Relaxed point defects in SiC2N4 (Pn-3m)

Each is one defect in a periodic cell, named by the atoms that it adds and removes. Nearby atoms may have rearranged, and its site needn't be the most stable one. Unless it was free, the lattice is the bulk crystal's, which may come from another functional.

Pd in place of one Si atom (C16N32PdSi7, charge -3, atomic moments summing to 0.9 μB), loosely relaxed in r2SCAN:
56
Lattice="6.6413 -6.6413 -6.6413 6.6413 6.6413 -6.6413 6.6413 -6.6413 6.6413" pbc="T T T"
C 10.164 0.115 -10.06
C 13.271 -3.367 -9.892
N 11.051 -0.469 -9.494
N 12.578 -2.726 -9.149
Si 11.584 -1.613 -8.327
N 10.363 -2.313 -7.533
N 12.607 -0.772 -7.259
C 9.393 -2.939 -7.031
C 6.657 0.014 -6.656
N 8.278 -6.578 -6.561
C 13.186 -6.599 -6.585
N 8.465 -3.507 -6.551
C 13.295 -0.016 -6.629
C 9.945 3.323 -6.642
N 14.062 -6.006 -5.994
N 15.926 -4.001 -5.945
N 7.352 0.679 -5.923
N 9.263 2.645 -5.906
Pd 8.327 -5.012 -5.014
Si 14.964 -4.998 -5.004
Si 8.306 1.656 -4.952
N 13.949 -4.051 -4.069
N 15.921 -5.93 -3.993
N 9.29 0.705 -3.986
N 7.313 2.585 -3.974
N 8.452 -6.532 -3.491
N 8.106 -3.468 -3.484
C 13.265 -9.883 -3.368
C 13.146 -3.416 -3.422
C 9.988 0.028 -3.266
C 7.133 -2.979 -3.008
C 9.381 -7.017 -2.93
N 12.329 -2.796 -2.794
N 12.574 -9.139 -2.725
N 3.961 -0.729 -2.649
N 6.084 -2.472 -2.524
N 10.694 -0.611 -2.534
N 10.353 -7.527 -2.314
Si 11.709 -1.665 -1.663
Si 4.995 -1.646 -1.655
Si 11.578 -8.316 -1.616
N 12.601 -7.253 -0.766
N 12.842 -0.857 -0.838
N 3.991 -2.679 -0.747
N 10.693 -2.542 -0.618
N 11.052 -9.486 -0.474
N 5.676 -0.548 -0.529
C 0.635 -0.392 -0.375
C 9.988 -3.27 0.027
C 10.167 -10.059 0.106
N 7.339 -5.918 0.682
N 9.29 -3.984 0.71
Si 8.295 -4.945 1.654
N 9.24 -5.906 2.648
N 7.303 -3.964 2.581
C 9.92 -6.633 3.338

Pd in place of one Si atom (C16N32PdSi7, charge -1, atomic moments summing to 0.8 μB), loosely relaxed in r2SCAN:
56
Lattice="6.6413 -6.6413 -6.6413 6.6413 6.6413 -6.6413 6.6413 -6.6413 6.6413" pbc="T T T"
C 13.038 -0.257 -12.77
C 13.202 -3.371 -9.91
N 12.451 -2.762 -9.186
N 10.502 -0.819 -9.213
Si 11.589 -1.665 -8.219
N 12.687 -0.547 -7.566
N 10.779 -2.463 -7.006
C 16.536 -3.264 -6.697
C 9.99 3.278 -6.649
C 10.211 -3.049 -6.085
N 13.969 -5.977 -5.962
N 15.916 -4.021 -5.985
N 7.3 0.688 -5.939
N 9.242 2.651 -5.935
N 6.907 -6.416 -5.146
N 9.71 -3.569 -5.117
Pd 8.297 -4.983 -5.008
Si 14.947 -4.992 -5.001
Si 8.274 1.663 -4.964
N 9.728 -6.385 -4.846
N 6.878 -3.581 -4.829
N 15.936 -5.956 -4.029
N 13.967 -4.016 -4.031
N 9.255 0.684 -3.999
N 7.299 2.635 -3.986
C 10.233 -6.877 -3.865
C 6.372 -3.1 -3.841
C 16.551 -6.701 -3.301
C 13.351 -3.256 -3.32
C 10.008 0.042 -3.303
C 13.346 -9.998 -3.221
C 3.283 0.032 -3.227
N 10.807 -7.423 -2.922
N 5.802 -2.566 -2.891
N 12.759 -2.481 -2.606
N 10.773 -0.578 -2.604
N 12.68 -9.393 -2.416
N 3.932 -0.585 -2.418
Si 11.595 -8.278 -1.734
Si 4.997 -1.705 -1.715
Si 11.66 -1.64 -1.622
N 10.589 -2.764 -0.937
N 10.488 -9.135 -0.773
N 12.462 -7.225 -0.725
N 4.107 -2.755 -0.724
N 6.098 -0.859 -0.74
N 12.464 -0.799 -0.432
C 6.679 -6.558 -0.112
C 9.959 -3.385 -0.115
C 13.208 -6.6 -0.011
C 6.7 -0.09 -0.029
N 7.32 -5.91 0.682
N 9.323 -4.023 0.691
Si 8.322 -4.972 1.656
N 9.263 -5.983 2.62
N 7.386 -3.97 2.633

Pd in place of one Si atom (C16N32PdSi7, charge +1, atomic moments summing to 2.3 μB), loosely relaxed in r2SCAN:
56
Lattice="6.6413 -6.6413 -6.6413 6.6413 6.6413 -6.6413 6.6413 -6.6413 6.6413" pbc="T T T"
C 13.291 -3.254 -10.014
N 12.628 -2.491 -9.352
N 10.506 -0.736 -9.16
Si 11.592 -1.686 -8.305
N 10.73 -2.866 -7.439
N 12.453 -0.743 -7.218
C 10.146 -3.784 -6.899
C 16.54 -3.287 -6.673
C 6.7 -0.094 -6.62
C 13.215 -0.026 -6.614
N 9.601 -4.756 -6.41
N 6.863 -5.222 -6.227
N 13.948 -5.922 -5.974
N 7.364 0.663 -5.959
N 9.263 2.649 -5.955
N 15.913 -3.998 -5.929
Pd 8.323 -4.991 -4.952
Si 14.922 -4.974 -4.979
Si 8.304 1.663 -4.988
N 15.893 -5.962 -4.019
N 13.934 -4.019 -4.003
N 9.272 0.701 -4.007
N 7.316 2.642 -4.043
N 9.782 -5.227 -3.675
N 7.049 -4.735 -3.492
C 9.955 -0.045 -3.352
C 16.526 -6.667 -3.274
C 13.339 -3.29 -3.251
C 10.262 -6.204 -3.131
C 6.465 -3.764 -3.046
N 4.112 -0.736 -2.769
N 12.459 -9.305 -2.723
N 10.633 -0.806 -2.704
N 10.796 -7.128 -2.553
N 5.845 -2.847 -2.548
N 12.757 -2.558 -2.485
Si 11.626 -8.311 -1.66
Si 4.985 -1.666 -1.681
Si 11.643 -1.626 -1.643
N 10.512 -9.207 -0.784
N 6.074 -0.707 -0.841
N 12.479 -0.455 -0.743
N 12.69 -7.511 -0.635
N 10.755 -2.588 -0.594
N 3.96 -2.473 -0.623
C 13.02 -12.828 -0.147
C 6.686 0.006 -0.08
C 10.004 -3.306 0.023
C 3.293 -3.242 0.027
N 7.325 -5.954 0.645
N 9.262 -4.021 0.648
Si 8.295 -4.99 1.628
N 9.268 -5.959 2.604
N 7.326 -4.019 2.608
C 10.005 -6.665 3.245
C 6.579 -3.34 3.267

Pd in place of one Si atom (C16N32PdSi7, charge -4), loosely relaxed in r2SCAN:
56
Lattice="6.6413 -6.6413 -6.6413 6.6413 6.6413 -6.6413 6.6413 -6.6413 6.6413" pbc="T T T"
N 12.995 -2.413 -10.459
N 11.206 -0.383 -10.103
Si 12.083 -1.578 -9.258
C 10.09 -3.191 -8.795
N 11.134 -2.584 -8.348
N 13.239 -0.804 -8.295
C 18.632 -6.115 -6.614
C 7.198 -0.905 -6.618
C 10.091 3.139 -6.505
C 12.852 -6.203 -6.223
N 7.981 -0.082 -6.18
N 18.314 -5.104 -6.081
N 9.675 2.059 -6.12
N 13.823 -5.638 -5.77
N 15.595 -3.547 -5.841
Si 8.527 1.186 -5.219
Si 14.85 -4.673 -4.834
N 7.234 2.211 -4.828
C 6.808 3.22 -4.293
N 15.931 -5.649 -3.993
C 16.904 -6.337 -3.757
N 9.237 0.609 -3.81
N 13.942 -3.827 -3.701
C 9.823 -0.211 -3.116
C 13.195 -3.293 -2.912
N 11.768 -7.724 -2.788
C 11.119 -6.625 -2.711
N 10.538 -5.594 -2.708
Pd 9.132 -4.225 -2.576
N 15.764 -10.409 -2.523
N 7.638 -2.952 -2.48
C 6.638 -2.328 -2.401
N 5.561 -1.637 -2.403
N 10.375 -1.003 -2.408
N 12.482 -10.308 -2.347
N 12.489 -2.768 -2.095
N 3.198 -0.372 -1.872
Si 11.96 -8.871 -1.602
Si 11.45 -1.705 -1.26
Si 4.539 -1.169 -1.195
N 10.513 -9.189 -0.749
C 7.022 -6.883 -0.672
N 12.392 -0.554 -0.539
N 13.112 -8.403 -0.412
N 3.903 -2.457 -0.249
N 10.536 -2.597 -0.131
C 9.798 -9.752 0.043
N 5.241 -0.121 -0.037
N 7.473 -6.368 0.319
C 9.815 -3.494 0.26
N 9.177 -4.303 0.902
Si 8.095 -5.399 1.558
N 6.752 -4.664 2.285
N 8.85 -6.482 2.624
C 6.353 -4.132 3.307
C 9.366 -6.707 3.697

Fe in place of one Si atom (C16FeN32Si7, charge -2, atomic moments summing to 3.8 μB), loosely relaxed in r2SCAN:
56
Lattice="6.6413 -6.6413 -6.6413 6.6413 6.6413 -6.6413 6.6413 -6.6413 6.6413" pbc="T T T"
N 12.679 -2.52 -9.418
N 10.547 -0.839 -9.362
Si 11.741 -1.554 -8.382
N 12.74 -0.286 -7.834
N 11.143 -2.377 -7.093
C 10.293 -3.172 -6.628
C 16.857 -3.66 -6.507
C 12.861 -6.32 -6.423
N 7.064 -6.002 -6.077
N 9.522 -3.92 -6.123
N 9.387 2.491 -6.116
N 16.069 -4.392 -5.951
N 7.296 0.731 -6.015
N 13.581 -5.572 -5.8
Si 8.339 1.668 -5.086
Fe 8.303 -4.947 -4.975
Si 14.893 -5.001 -4.913
N 7.456 2.786 -4.198
N 9.225 0.687 -4.052
N 15.545 -6.267 -4.009
N 14.374 -3.775 -3.872
N 7.318 -3.659 -3.864
N 9.313 -6.186 -3.834
C 6.747 3.455 -3.481
C 16.397 -6.846 -3.365
C 9.893 -0.092 -3.412
C 13.46 -9.914 -3.266
C 13.518 -3.155 -3.272
C 6.801 -2.836 -3.181
C 9.849 -6.995 -3.148
N 10.562 -0.86 -2.772
N 12.73 -2.486 -2.659
N 12.765 -9.29 -2.509
N 6.322 -1.923 -2.463
N 3.786 -0.73 -2.515
N 10.35 -7.886 -2.424
Si 11.518 -1.769 -1.702
Si 11.608 -8.486 -1.554
Si 4.995 -1.488 -1.586
N 10.542 -3.037 -1.118
N 4.233 -2.797 -0.808
N 12.462 -7.304 -0.679
N 11.04 -9.618 -0.418
N 12.097 -0.894 -0.44
N 5.44 -0.378 -0.379
C 6.629 -6.343 -0.28
C 9.994 -3.614 -0.211
C 3.475 -3.444 -0.128
C 13.21 -6.627 -0.021
C 12.942 -0.107 0.043
N 7.137 -5.707 0.617
N 9.473 -4.237 0.687
Si 8.293 -5 1.619
N 9.014 -6.196 2.56
N 7.553 -3.859 2.61
C 9.743 -6.761 3.348

Fe in place of one Si atom (C16FeN32Si7, atomic moments summing to 3.8 μB), loosely relaxed in r2SCAN:
56
Lattice="6.6413 -6.6413 -6.6413 6.6413 6.6413 -6.6413 6.6413 -6.6413 6.6413" pbc="T T T"
C 13.351 -3.204 -9.975
C 9.888 -0.028 -9.885
N 12.666 -2.478 -9.299
N 10.558 -0.712 -9.154
Si 11.593 -1.696 -8.268
N 10.68 -2.826 -7.435
N 12.442 -0.752 -7.167
C 10.13 -3.759 -6.893
C 13.201 -6.579 -6.59
C 16.65 -3.388 -6.593
C 13.203 -0.017 -6.587
N 9.645 -4.739 -6.36
N 6.731 -5.262 -6.09
N 7.274 0.779 -5.952
N 13.858 -5.873 -5.868
N 15.939 -4.073 -5.903
N 9.331 2.612 -5.947
Fe 8.295 -5.011 -5.096
Si 8.303 1.692 -4.986
Si 14.914 -4.971 -4.924
N 8.964 -6.397 -4.028
N 15.844 -5.992 -3.968
N 9.201 0.65 -4.022
N 7.411 2.732 -4.013
N 14.006 -3.945 -3.949
N 7.818 -3.659 -3.888
C 9.883 -0.098 -3.369
C 13.349 -9.964 -3.298
C 9.801 -6.909 -3.321
C 6.94 -3.108 -3.262
C 13.37 -3.227 -3.221
N 10.549 -0.87 -2.725
N 4.004 -0.743 -2.661
N 12.671 -9.281 -2.573
N 10.619 -7.447 -2.605
N 6.084 -2.534 -2.624
N 12.761 -2.497 -2.478
Si 5.018 -1.653 -1.678
Si 11.641 -8.347 -1.63
Si 11.613 -1.597 -1.645
N 4.095 -2.711 -0.752
N 12.42 -0.422 -0.765
N 12.554 -7.308 -0.676
N 5.893 -0.633 -0.671
N 10.72 -9.351 -0.648
N 10.773 -2.599 -0.592
C 12.938 -12.824 -0.117
C 13.242 -6.594 0.008
C 3.386 -3.361 -0.026
C 10.026 -3.326 0.015
N 9.295 -4.058 0.632
N 7.306 -5.923 0.652
Si 8.312 -4.993 1.625
N 9.259 -5.994 2.583
N 7.393 -3.996 2.616
C 9.954 -6.683 3.287

Fe in place of one Si atom (C16FeN32Si7, charge +2, atomic moments summing to 2.2 μB), loosely relaxed in r2SCAN:
56
Lattice="6.6413 -6.6413 -6.6413 6.6413 6.6413 -6.6413 6.6413 -6.6413 6.6413" pbc="T T T"
C 9.914 -0.031 -9.896
N 12.623 -2.6 -9.294
N 10.585 -0.728 -9.173
Si 11.649 -1.676 -8.295
N 10.703 -2.749 -7.368
N 12.541 -0.719 -7.249
C 10.169 -3.614 -6.724
C 10.037 3.233 -6.736
C 13.25 -6.625 -6.601
C 13.264 -0.015 -6.587
N 9.681 -4.544 -6.098
N 6.82 -5.427 -5.977
N 7.292 0.727 -5.995
N 9.305 2.618 -6.008
N 13.915 -5.911 -5.896
N 15.943 -4.047 -5.91
Fe 8.298 -4.996 -4.999
Si 8.306 1.671 -5.043
Si 14.936 -4.98 -4.94
N 9.212 0.641 -4.067
N 7.387 2.705 -4.085
N 8.719 -6.428 -3.968
N 15.877 -5.983 -3.97
N 13.982 -3.979 -3.986
N 7.942 -3.548 -3.96
C 9.919 -0.029 -3.362
C 6.682 3.367 -3.37
C 13.274 -9.946 -3.322
C 9.644 -6.869 -3.29
C 13.327 -3.272 -3.264
C 7.008 -3.107 -3.294
C 3.358 -0.046 -3.333
N 12.556 -9.224 -2.673
N 4.079 -0.779 -2.698
N 10.623 -0.709 -2.655
N 10.496 -7.406 -2.635
N 6.153 -2.579 -2.636
N 12.685 -2.555 -2.534
Si 11.589 -8.299 -1.664
Si 5.047 -1.689 -1.68
Si 11.595 -1.632 -1.657
N 12.473 -7.181 -0.795
N 4.14 -2.803 -0.831
N 10.67 -9.278 -0.664
N 10.677 -2.607 -0.653
N 5.936 -0.697 -0.663
N 12.485 -0.55 -0.685
C 13.208 -6.552 -0.07
C 13 -12.98 -0.01
C 9.982 -9.982 0.033
C 9.968 -3.314 0.023
N 7.34 -5.956 0.72
N 9.266 -4.019 0.698
Si 8.317 -4.991 1.691
N 9.283 -5.962 2.67
N 7.353 -4.018 2.671

Fe in place of one Si atom (C16FeN32Si7, charge -3, atomic moments summing to 3 μB), relaxed in r2SCAN:
56
Lattice="6.6413 -6.6413 -6.6413 6.6413 6.6413 -6.6413 6.6413 -6.6413 6.6413" pbc="T T T"
N 12.716 -2.486 -9.451
N 10.584 -0.826 -9.373
Si 11.778 -1.545 -8.386
N 12.79 -0.271 -7.858
N 11.201 -2.347 -7.088
C 10.325 -3.139 -6.62
C 16.813 -3.639 -6.512
C 12.845 -6.297 -6.416
N 7.023 -6.001 -6.063
N 9.545 -3.871 -6.108
N 7.273 0.814 -6.064
N 9.453 2.444 -6.107
N 16.022 -4.366 -5.949
N 13.579 -5.576 -5.777
Si 8.348 1.672 -5.103
Fe 8.29 -4.925 -4.99
Si 14.884 -5.001 -4.889
N 7.501 2.822 -4.226
N 9.173 0.656 -4.06
N 15.566 -6.267 -4.01
N 9.319 -6.194 -3.858
N 7.304 -3.609 -3.871
N 14.37 -3.802 -3.82
C 6.787 3.49 -3.511
C 16.427 -6.838 -3.371
C 9.828 -0.151 -3.435
C 13.48 -3.19 -3.256
C 13.507 -9.962 -3.208
C 9.896 -7.002 -3.208
C 6.787 -2.778 -3.201
N 10.479 -0.942 -2.807
N 12.664 -2.532 -2.673
N 10.454 -7.911 -2.524
N 6.305 -1.839 -2.486
N 3.71 -0.743 -2.454
N 12.833 -9.357 -2.419
Si 11.473 -1.779 -1.705
Si 11.63 -8.492 -1.563
Si 4.991 -1.473 -1.58
N 10.5 -3.038 -1.072
N 4.276 -2.806 -0.786
N 12.481 -7.327 -0.656
N 12.057 -0.878 -0.484
N 10.985 -9.593 -0.429
N 5.414 -0.331 -0.387
C 6.647 -6.315 -0.296
C 9.995 -3.643 -0.163
C 3.524 -3.466 -0.115
C 13.212 -6.603 -0.033
C 12.909 -0.093 0.031
N 7.12 -5.661 0.61
N 9.524 -4.294 0.749
Si 8.297 -5.032 1.636
N 8.962 -6.283 2.546
N 7.586 -3.889 2.638
C 9.684 -6.805 3.373

Fe in place of one Si atom (C16FeN32Si7, charge -1, atomic moments summing to 4.6 μB), loosely relaxed in r2SCAN:
56
Lattice="6.6413 -6.6413 -6.6413 6.6413 6.6413 -6.6413 6.6413 -6.6413 6.6413" pbc="T T T"
N 12.578 -2.664 -9.299
N 10.519 -0.88 -9.267
Si 11.738 -1.571 -8.32
N 12.804 -0.344 -7.834
N 11.115 -2.323 -6.962
C 10.096 3.174 -6.757
C 10.252 -3.125 -6.587
C 12.994 -6.484 -6.451
C 16.728 -3.497 -6.548
N 7.14 -5.986 -6.206
N 9.434 -3.895 -6.172
N 7.306 0.734 -5.962
N 9.349 2.557 -6.039
N 16 -4.248 -5.944
N 13.704 -5.742 -5.816
Fe 8.284 -4.953 -5.097
Si 8.329 1.683 -5.029
Si 14.911 -5.001 -4.91
N 7.428 2.766 -4.115
N 15.716 -6.161 -3.997
N 9.321 -6.112 -4.018
N 7.249 -3.804 -3.999
N 9.243 0.701 -4.02
N 14.226 -3.854 -3.886
C 6.686 3.377 -3.385
C 9.933 -6.868 -3.318
C 16.463 -6.818 -3.312
C 6.724 -2.981 -3.306
C 9.949 -0.012 -3.349
C 13.402 -9.957 -3.239
C 13.448 -3.186 -3.245
N 10.665 -0.708 -2.676
N 10.531 -7.674 -2.61
N 12.729 -2.476 -2.59
N 6.229 -2.094 -2.604
N 12.748 -9.31 -2.461
N 3.814 -0.737 -2.481
Si 11.511 -1.759 -1.661
Si 11.628 -8.389 -1.594
Si 4.989 -1.59 -1.612
N 10.449 -2.972 -1.132
N 4.224 -2.899 -0.854
N 12.483 -7.239 -0.7
N 10.835 -9.411 -0.507
N 5.595 -0.558 -0.417
C 6.7 -6.423 -0.265
N 12.134 -0.965 -0.329
C 9.915 -3.532 -0.203
C 13.224 -6.588 -0.007
C 12.981 -0.14 0.034
N 7.233 -5.825 0.637
N 9.387 -4.123 0.709
Si 8.299 -5.002 1.646
N 9.143 -6.107 2.586
N 7.437 -3.947 2.627
C 9.815 -6.729 3.374

Fe in place of one Si atom (C16FeN32Si7, charge +1, atomic moments summing to 3 μB), loosely relaxed in r2SCAN:
56
Lattice="6.6413 -6.6413 -6.6413 6.6413 6.6413 -6.6413 6.6413 -6.6413 6.6413" pbc="T T T"
C 13.328 -3.235 -9.991
N 12.632 -2.535 -9.295
N 10.523 -0.745 -9.154
Si 11.599 -1.687 -8.281
N 10.675 -2.804 -7.394
N 12.448 -0.731 -7.197
C 10.153 -3.688 -6.763
C 13.223 -6.592 -6.609
C 16.646 -3.378 -6.597
C 13.203 -0.009 -6.593
N 9.702 -4.643 -6.145
N 6.756 -5.349 -5.967
N 7.275 0.776 -5.974
N 9.326 2.626 -5.975
N 13.872 -5.883 -5.884
N 15.946 -4.069 -5.903
Fe 8.3 -5.025 -5.027
Si 8.304 1.696 -5.017
Si 14.918 -4.976 -4.932
N 8.87 -6.449 -4.011
N 15.834 -5.998 -3.966
N 13.994 -3.955 -3.972
N 9.203 0.67 -4.033
N 7.394 2.725 -4.045
N 7.86 -3.604 -3.947
C 9.895 -0.046 -3.356
C 13.349 -9.96 -3.307
C 9.747 -6.963 -3.341
C 6.953 -3.075 -3.328
C 16.506 -6.687 -3.243
C 13.359 -3.232 -3.249
N 6.103 -2.523 -2.67
N 4.008 -0.759 -2.677
N 10.577 -0.779 -2.681
N 12.67 -9.27 -2.588
N 10.584 -7.486 -2.644
N 12.745 -2.495 -2.517
Si 5.021 -1.657 -1.69
Si 11.618 -1.599 -1.655
Si 11.642 -8.346 -1.636
N 4.134 -2.751 -0.787
N 10.713 -9.336 -0.653
N 12.505 -7.251 -0.712
N 5.921 -0.652 -0.694
N 12.475 -0.467 -0.723
N 10.759 -2.592 -0.614
C 3.402 -3.375 -0.057
C 12.975 -12.901 -0.027
C 13.218 -6.566 -0.02
C 10.021 -3.315 0.011
N 9.297 -4.042 0.64
N 7.302 -5.925 0.662
Si 8.317 -4.991 1.621
N 9.255 -5.996 2.589
N 7.398 -3.999 2.619
C 9.954 -6.693 3.278

Mn in place of one Si atom (C16MnN32Si7, charge +3, atomic moments summing to 3.3 μB), loosely relaxed in r2SCAN:
56
Lattice="6.6413 -6.6413 -6.6413 6.6413 6.6413 -6.6413 6.6413 -6.6413 6.6413" pbc="T T T"
C 13.34 -3.287 -9.973
C 9.947 -0.026 -9.939
N 12.637 -2.643 -9.232
N 10.653 -0.715 -9.247
Si 11.639 -1.692 -8.296
N 10.648 -2.71 -7.355
N 12.535 -0.709 -7.267
C 10.063 3.18 -6.756
C 10.08 -3.564 -6.735
C 13.218 -6.636 -6.569
C 19.672 -6.411 -6.598
C 13.247 -0.019 -6.581
N 9.562 -4.501 -6.134
N 7.25 0.791 -6.016
N 9.329 2.562 -6.033
N 13.933 -5.934 -5.901
N 6.849 -5.499 -5.912
N 15.905 -4.026 -5.943
Mn 8.287 -4.993 -5.012
Si 8.302 1.673 -5.032
Si 14.932 -4.972 -4.945
N 9.205 0.618 -4.09
N 7.414 2.723 -4.064
N 8.845 -6.339 -4.025
N 15.877 -5.981 -3.989
N 14.016 -3.95 -3.975
N 7.851 -3.606 -4.011
C 9.929 -0.009 -3.362
C 13.333 -9.92 -3.286
C 9.704 -6.893 -3.348
C 13.333 -3.249 -3.27
C 6.974 -3.079 -3.329
C 3.326 -0.056 -3.313
N 10.478 -7.529 -2.69
N 6.19 -2.473 -2.658
N 12.65 -9.224 -2.576
N 12.667 -2.541 -2.557
N 4.026 -0.767 -2.635
N 10.647 -0.649 -2.632
Si 11.594 -8.292 -1.658
Si 5.042 -1.696 -1.67
Si 11.587 -1.617 -1.655
N 4.176 -2.871 -0.853
N 12.434 -7.108 -0.826
N 10.642 -2.65 -0.725
N 10.776 -9.29 -0.579
N 5.838 -0.691 -0.582
N 12.489 -0.61 -0.616
C 13.175 -6.493 -0.094
C 9.964 -3.345 -0.01
C 10.012 -9.976 0.056
N 9.286 -4.045 0.7
N 7.305 -5.969 0.758
Si 8.311 -4.993 1.687
N 9.264 -5.987 2.655
N 7.384 -3.972 2.654

Mn in place of one Si atom (C16MnN32Si7, charge +1, atomic moments summing to 1.9 μB), loosely relaxed in r2SCAN:
56
Lattice="6.6413 -6.6413 -6.6413 6.6413 6.6413 -6.6413 6.6413 -6.6413 6.6413" pbc="T T T"
C 13.328 -3.277 -9.975
N 12.617 -2.617 -9.254
N 10.617 -0.708 -9.223
Si 11.63 -1.664 -8.299
N 10.65 -2.721 -7.367
N 12.522 -0.735 -7.234
C 9.993 -3.555 -6.817
C 10.049 3.223 -6.725
C 13.23 -6.626 -6.608
C 16.614 -3.345 -6.614
C 13.25 -0.016 -6.591
C 19.603 -6.386 -6.518
N 9.352 -4.476 -6.313
N 7.303 0.737 -5.975
N 9.321 2.613 -5.987
N 13.884 -5.906 -5.899
N 15.908 -4.048 -5.939
N 6.712 -5.52 -5.727
Mn 8.263 -5.007 -5.023
Si 8.314 1.679 -5.015
Si 14.913 -4.973 -4.948
N 8.952 -6.356 -4.122
N 7.403 2.717 -4.051
N 15.874 -5.976 -3.999
N 13.984 -3.964 -3.97
N 7.906 -3.633 -3.956
N 9.238 0.656 -4.049
C 9.784 -6.853 -3.367
C 13.315 -9.943 -3.304
C 16.568 -6.659 -3.292
C 6.988 -3.125 -3.307
C 9.949 -0.012 -3.344
C 13.359 -3.236 -3.244
N 10.554 -7.422 -2.652
N 6.161 -2.559 -2.656
N 4.059 -0.802 -2.713
N 12.609 -9.231 -2.631
N 10.654 -0.693 -2.639
N 12.75 -2.495 -2.508
Si 5.037 -1.693 -1.689
Si 11.617 -8.316 -1.644
Si 11.615 -1.626 -1.64
N 12.5 -7.205 -0.761
N 4.149 -2.825 -0.833
N 10.687 -9.288 -0.65
N 10.701 -2.626 -0.66
N 5.916 -0.699 -0.67
N 12.485 -0.547 -0.622
C 13.229 -6.561 -0.044
C 9.991 -3.333 0.014
N 7.325 -5.941 0.7
N 9.288 -4.044 0.684
Si 8.317 -4.995 1.675
N 9.281 -5.982 2.638
N 7.383 -4.007 2.668
C 9.991 -6.707 3.285

Mn in place of one Si atom (C16MnN32Si7, charge -1, atomic moments summing to 3.6 μB), loosely relaxed in r2SCAN:
56
Lattice="6.6413 -6.6413 -6.6413 6.6413 6.6413 -6.6413 6.6413 -6.6413 6.6413" pbc="T T T"
C 13.43 -3.102 -10.073
N 12.723 -2.271 -9.555
N 10.404 -0.863 -9.173
Si 11.676 -1.651 -8.37
N 12.521 -0.487 -7.479
N 11.139 -2.862 -7.37
C 10.334 -3.636 -6.85
C 16.501 -3.351 -6.735
C 13.203 -6.605 -6.587
C 9.999 3.226 -6.578
C 6.559 -0.115 -6.439
N 7.011 -5.532 -6.278
N 9.593 -4.424 -6.335
N 15.905 -4.108 -6.007
N 9.353 2.388 -5.99
N 13.787 -5.864 -5.829
N 7.139 0.767 -5.849
Mn 8.323 -4.97 -5.052
Si 14.923 -4.982 -4.955
Si 8.286 1.608 -4.946
N 15.898 -6.025 -4.059
N 9.129 0.525 -3.973
N 7.528 2.747 -3.967
N 14.119 -3.93 -3.915
N 9.54 -5.722 -3.829
N 7.153 -4.206 -3.784
C 9.832 -0.296 -3.436
C 13.317 -9.989 -3.26
C 16.49 -6.752 -3.299
C 10.274 -6.434 -3.207
C 6.437 -3.409 -3.249
C 13.482 -3.19 -3.205
N 10.506 -1.156 -2.917
N 5.702 -2.575 -2.723
N 11.054 -7.148 -2.58
N 12.636 -9.404 -2.455
N 12.901 -2.426 -2.47
N 3.827 -0.599 -2.387
Si 11.602 -1.64 -1.711
Si 11.654 -8.333 -1.587
Si 4.906 -1.644 -1.609
N 10.421 -9.236 -0.851
N 12.096 -0.317 -0.837
N 10.833 -2.777 -0.718
N 5.983 -0.703 -0.701
N 4.022 -2.599 -0.521
N 12.6 -7.641 -0.358
C 12.909 -12.901 -0.229
C 6.617 -6.488 -0.131
C 10.113 -3.403 0.018
N 7.34 -5.817 0.567
N 9.428 -4.049 0.776
Si 8.311 -4.962 1.643
N 9.128 -6.046 2.639
N 7.357 -3.931 2.571
C 9.811 -6.639 3.442

Mn in place of one Si atom (C16MnN32Si7, charge -3, atomic moments summing to 4.2 μB), loosely relaxed in r2SCAN:
56
Lattice="6.6413 -6.6413 -6.6413 6.6413 6.6413 -6.6413 6.6413 -6.6413 6.6413" pbc="T T T"
N 12.774 -2.559 -9.446
N 10.54 -1.023 -9.36
Si 11.804 -1.619 -8.412
N 12.81 -0.351 -7.872
N 11.292 -2.468 -7.092
C 10.368 -3.196 -6.661
C 12.933 -6.36 -6.398
C 16.847 -3.575 -6.431
N 9.527 -3.892 -6.192
N 7.126 1.082 -6.198
N 6.947 -6.056 -6.103
N 9.601 2.349 -6.023
N 15.977 -4.235 -5.906
N 13.767 -5.743 -5.782
Si 8.336 1.645 -5.161
Mn 8.271 -4.964 -4.984
Si 14.918 -4.965 -4.814
N 8.965 0.362 -4.28
N 7.686 2.81 -4.141
N 15.825 -6.008 -3.857
N 9.369 -6.221 -3.799
N 14.062 -3.984 -3.751
N 7.236 -3.64 -3.809
C 9.691 -0.352 -3.625
C 6.897 3.447 -3.477
C 16.542 -6.797 -3.288
C 9.906 -6.991 -3.07
C 13.373 -3.19 -3.15
C 6.738 -2.801 -3.133
N 10.381 -1.109 -2.993
N 12.651 -9.396 -2.55
N 12.798 -2.3 -2.542
N 3.773 -0.667 -2.485
N 6.283 -1.878 -2.415
N 10.403 -7.821 -2.28
Si 11.425 -1.685 -1.778
Si 11.664 -8.508 -1.477
Si 4.96 -1.441 -1.53
N 10.552 -2.937 -1.005
N 12.724 -7.379 -0.765
N 4.156 -2.764 -0.822
N 11.776 -0.483 -0.7
C 6.71 -6.369 -0.351
N 11.088 -9.523 -0.263
N 5.417 -0.334 -0.338
C 13.27 -6.498 -0.156
C 3.52 -3.497 -0.108
C 9.977 -3.48 -0.097
C 12.73 0.041 -0.078
N 7.232 -5.675 0.493
N 9.424 -4.042 0.826
Si 8.308 -5.027 1.608
N 9.145 -6.273 2.382
N 7.463 -4.124 2.737
C 9.795 -6.763 3.283
C 6.731 -3.443 3.421
